Relaxed point defects in YF3 (Pnma)

Each is one defect in a periodic cell, named by the atoms that it adds and removes. Nearby atoms may have rearranged, and its site needn't be the most stable one. Unless it was free, the lattice is the bulk crystal's, which may come from another functional.

Cd in place of one Y atom (CdF72Y23, charge +1, atomic moments summing to 1.9 μB), loosely relaxed in r2SCAN:
96
Lattice="6.3779 -6.8623 4.3746 -6.3779 -6.8623 -4.3746 6.3779 0 -8.7491" pbc="T T T"
F 2.145 -6.447 -11.483
Y 2.363 -8.579 -10.675
F 1.052 -7.287 -9.302
F 3.045 -5.149 -9.149
Y 5.535 -8.587 -9.023
Y 5.536 -1.711 -9.021
Y 0.838 -5.148 -8.451
F 3.318 -8.581 -8.373
F 5.309 -10.708 -8.204
F -1.044 -6.453 -8.184
F 5.322 -6.434 -8.212
F 5.322 -3.864 -8.211
F 2.145 -10.726 -7.106
F 8.524 -10.711 -7.11
F 2.145 -6.438 -7.101
F 8.512 -6.439 -7.113
F 2.144 -3.86 -7.101
F 8.512 -3.857 -7.113
F 0.147 -8.583 -6.958
Y 4.04 -12.01 -6.852
F 6.513 -8.57 -6.947
F 6.511 -1.728 -6.945
Y 4.026 -5.148 -6.831
Y 2.358 -8.586 -6.297
Y 8.74 -8.582 -6.299
Y 2.356 -1.714 -6.296
F -0.133 -5.15 -6.169
F 6.244 -5.149 -6.177
F 6.144 -12.01 -6.045
F 4.24 -9.862 -6.022
F -2.14 -7.294 -6.022
F 4.241 -7.298 -6.033
F 4.24 -3.001 -6.032
F 4.241 -0.436 -6.023
F 1.062 -9.867 -4.912
F 7.429 -9.872 -4.928
F 1.065 -7.297 -4.918
F 7.435 -7.299 -4.919
F 1.063 -3.001 -4.919
F 7.436 -2.998 -4.919
F 3.068 -12.012 -4.756
F 3.061 -5.149 -4.764
F 9.422 -5.15 -4.788
Y -0.824 -8.581 -4.666
Y 5.539 -8.575 -4.652
F -3.204 -5.15 -4.731
Y 5.54 -1.725 -4.652
Y 0.844 -12.01 -4.105
Y 0.852 -5.148 -4.107
Y 7.222 -5.148 -4.102
F -3.042 -8.589 -3.997
F 3.33 -8.582 -3.992
F 9.696 -8.579 -3.998
F 3.329 -1.715 -3.993
F -1.064 -10.722 -3.876
F 5.332 -6.432 -3.851
F 5.333 -3.866 -3.85
F 5.333 -10.708 -3.808
F -1.026 -6.442 -3.833
F 11.689 -6.45 -3.83
F -1.027 -3.856 -3.833
F 2.143 -13.293 -2.714
F 2.145 -10.728 -2.717
F 2.145 -6.43 -2.726
F 8.523 -6.434 -2.731
F 2.145 -3.867 -2.727
F 0.143 -8.583 -2.599
F 6.524 -8.576 -2.584
F 0.144 -1.714 -2.599
Y 4.028 -12.011 -2.472
Y -2.364 -5.149 -2.478
Y 4.037 -5.148 -2.469
F -0.146 -12.011 -1.905
Y 2.353 -8.574 -1.928
Y 2.353 -1.724 -1.928
F -0.139 -5.149 -1.806
F 6.246 -5.149 -1.808
F -2.13 -9.87 -1.666
F -2.128 -7.298 -1.66
F 4.247 -7.3 -1.673
F -2.128 -3 -1.659
F 4.247 -2.998 -1.672
F 4.236 -9.868 -1.646
F 1.053 -9.813 -0.552
F 1.041 -7.279 -0.557
F 1.041 -3.02 -0.558
F 7.44 -7.292 -0.537
F 1.055 -0.489 -0.547
F 3.053 -5.148 -0.396
Y 5.553 -8.58 -0.292
Cd 0.864 -12.011 0.17
Y 0.831 -5.148 0.266
F 3.335 -8.571 0.379
F 5.313 -6.438 0.498
Y 4.018 -5.148 1.896
F 4.248 -7.291 2.708

Cd in place of one Y atom (CdF144Y47, charge -1), relaxed in r2SCAN:
192
Lattice="0 -13.7245 0 12.7558 -6.8623 0 0 -6.8623 13.1237" pbc="T T T"
Cd 0.863 -12.009 0.201
Y 7.209 -12.009 0.283
Y 0.832 -5.147 0.276
Y 7.227 -5.147 0.274
F 3.348 -15.456 0.384
F 9.703 -15.437 0.381
F 3.347 -8.562 0.383
F 9.703 -8.58 0.382
F 11.671 -20.18 0.522
F 11.67 -17.562 0.522
F 5.345 -13.306 0.529
F 11.697 -13.29 0.527
F 5.345 -10.712 0.53
F 11.697 -10.727 0.527
F 5.329 -6.426 0.526
F 5.329 -3.867 0.526
F 8.519 -17.588 1.659
F 2.143 -13.313 1.68
F 8.511 -13.291 1.664
F 2.143 -10.705 1.679
F 8.51 -10.725 1.664
F 2.134 -6.428 1.665
F 8.519 -6.429 1.659
F 2.134 -3.865 1.665
F 6.525 -15.449 1.801
F 0.132 -8.558 1.824
F 6.525 -8.568 1.801
F 0.132 -1.735 1.825
Y 10.451 -18.871 1.891
Y 3.978 -12.009 1.874
Y 10.403 -12.009 1.911
Y 4.023 -5.147 1.914
Y 2.349 -15.422 2.45
Y 2.349 -8.596 2.45
Y 8.735 -15.445 2.455
Y 8.735 -8.571 2.455
F 6.227 -12.009 2.574
F 12.612 -12.008 2.577
F 6.237 -5.147 2.574
F 12.528 -18.87 2.693
F 4.244 -16.725 2.713
F 10.616 -16.71 2.729
F 4.256 -14.163 2.714
F 10.615 -14.15 2.718
F 4.256 -9.855 2.714
F 10.616 -9.866 2.718
F 4.244 -7.293 2.713
F 10.616 -7.307 2.729
F 7.434 -16.722 3.85
F 7.433 -14.16 3.847
F 7.433 -9.856 3.847
F 7.434 -7.294 3.849
F 1.056 -14.169 3.871
F 1.055 -9.849 3.871
F 1.061 -7.291 3.857
F 1.062 -3.002 3.857
F 9.43 -18.871 3.993
F 3.051 -12.008 4.003
F 9.425 -12.008 3.989
F 3.052 -5.147 3.994
Y 5.54 -15.44 4.097
Y 11.922 -15.439 4.103
Y 5.54 -8.577 4.097
Y 11.922 -8.578 4.102
Y 7.223 -18.871 4.639
Y 0.834 -12.009 4.64
Y 7.212 -12.009 4.633
Y 0.841 -5.146 4.651
F 3.336 -15.441 4.766
F 9.706 -15.436 4.765
F 3.336 -8.576 4.766
F 9.706 -8.582 4.765
F 11.7 -20.171 4.933
F 5.328 -17.59 4.901
F 11.7 -17.572 4.933
F 5.33 -13.295 4.906
F 11.702 -13.289 4.899
F 5.33 -10.722 4.907
F 11.702 -10.729 4.899
F 5.328 -6.428 4.901
F 8.51 -20.154 6.038
F 2.139 -17.589 6.042
F 8.51 -17.589 6.038
F 2.137 -13.294 6.046
F 8.507 -13.29 6.032
F 2.137 -10.723 6.046
F 8.507 -10.728 6.033
F 2.139 -6.428 6.042
F 0.142 -15.448 6.184
F 6.518 -15.442 6.176
F 0.142 -8.57 6.184
F 6.518 -8.575 6.176
Y 4.029 -18.871 6.294
Y 10.406 -18.871 6.289
Y 4.025 -12.009 6.284
Y 10.402 -12.009 6.287
Y 2.352 -15.441 6.836
Y 8.727 -15.439 6.832
Y 2.352 -8.576 6.836
Y 8.727 -8.579 6.832
F 6.239 -18.872 6.95
F 6.235 -12.009 6.948
F 12.614 -12.009 6.945
F 12.616 -18.871 6.955
F 10.613 -21.02 7.094
F 4.247 -16.722 7.088
F 10.613 -16.723 7.094
F 4.247 -14.158 7.088
F 10.614 -14.161 7.075
F 4.247 -9.859 7.087
F 10.614 -9.857 7.075
F 4.247 -7.295 7.089
F 7.432 -21.019 8.224
F 1.057 -16.724 8.228
F 7.432 -16.724 8.224
F 1.055 -14.156 8.224
F 7.43 -14.158 8.22
F 1.055 -9.862 8.224
F 7.429 -9.86 8.219
F 1.057 -7.294 8.228
F 3.047 -18.871 8.363
F 9.421 -18.871 8.364
F 3.051 -12.009 8.362
F 9.418 -12.009 8.354
Y 11.917 -22.301 8.472
Y 5.54 -15.442 8.481
Y 11.917 -15.441 8.473
Y 5.54 -8.577 8.481
Y 0.83 -18.871 9.045
Y 7.214 -18.871 9.026
Y 0.839 -12.009 9.021
Y 7.219 -12.009 9.022
F 9.704 -22.301 9.129
F 3.333 -15.437 9.13
F 9.704 -15.442 9.129
F 3.333 -8.582 9.13
F 11.681 -24.443 9.238
F 11.681 -13.299 9.238
F 5.327 -20.155 9.276
F 11.699 -20.151 9.272
F 5.327 -17.589 9.276
F 11.699 -17.591 9.272
F 5.326 -13.292 9.273
F 5.326 -10.728 9.273
F 2.151 -20.16 10.41
F 8.516 -20.153 10.41
F 2.151 -17.584 10.411
F 8.516 -17.589 10.411
F 2.139 -13.289 10.408
F 8.513 -13.295 10.404
F 2.139 -10.73 10.408
F 8.513 -10.723 10.404
F 6.529 -22.304 10.546
F 0.144 -15.43 10.532
F 6.529 -15.438 10.546
F 0.144 -8.588 10.532
Y 4.026 -18.872 10.685
Y 10.407 -18.871 10.671
Y 4.029 -12.009 10.666
Y 10.419 -12.009 10.667
F 12.607 -25.734 11.224
Y 8.738 -22.302 11.21
Y 2.35 -15.441 11.217
Y 8.738 -15.44 11.21
Y 2.35 -8.578 11.217
F 6.247 -18.871 11.323
F 12.616 -18.871 11.315
F 6.241 -12.009 11.32
F 10.622 -23.577 11.441
F 10.623 -14.165 11.442
F 4.258 -21.035 11.456
F 10.625 -21.019 11.461
F 4.259 -16.708 11.455
F 10.625 -16.723 11.461
F 4.251 -14.151 11.46
F 4.251 -9.868 11.459
F 7.436 -23.586 12.595
F 7.439 -21.021 12.597
F 1.061 -16.665 12.59
F 7.439 -16.722 12.596
F 7.436 -14.157 12.596
F 1.055 -14.135 12.594
F 1.055 -9.883 12.594
F 1.063 -7.353 12.592
F 9.421 -18.871 12.741
F 3.051 -12.009 12.74
F 9.41 -12.009 12.715
Y 5.547 -22.306 12.849
F 3.163 -18.871 12.76
Y 5.547 -15.436 12.85
Y 11.933 -22.326 12.86
Y 11.933 -15.416 12.861
